Relaxed structures from a DFT study of gaseous RhCl(OH); name: chloro(hydroxo)rhodium

They can include metastable forms and fragments. An ion may have rearranged or come apart. Learned potentials proposed many of the starting structures.

The neutral form of RhCl(OH) (1 Cl, 1 H, 1 O and 1 Rh atoms, quartet), relaxed in ωB97X-D3(BJ):
4
pbc="F F F"
Rh -0.276 0.486 -0.152
Cl -2.108 1.617 -0.652
O 1.189 -0.585 0.288
H 1.195 -1.518 0.515

The cation of RhCl(OH) (1 Cl, 1 H, 1 O and 1 Rh atoms, charge +1, triplet), relaxed in ωB97X-D3(BJ):
4
pbc="F F F"
Rh 0.131 0.382 -1.133
Cl -1.56 0.933 0.038
O 0.935 -0.618 0.114
H 0.493 -0.698 0.982

The anion of RhCl(OH) (1 Cl, 1 H, 1 O and 1 Rh atoms, charge -1, triplet), relaxed in ωB97X-D3(BJ):
4
pbc="F F F"
Rh -0.261 0.412 -0.3
Cl -2.148 1.696 -0.721
O 1.284 -0.743 0.154
H 1.126 -1.364 0.867
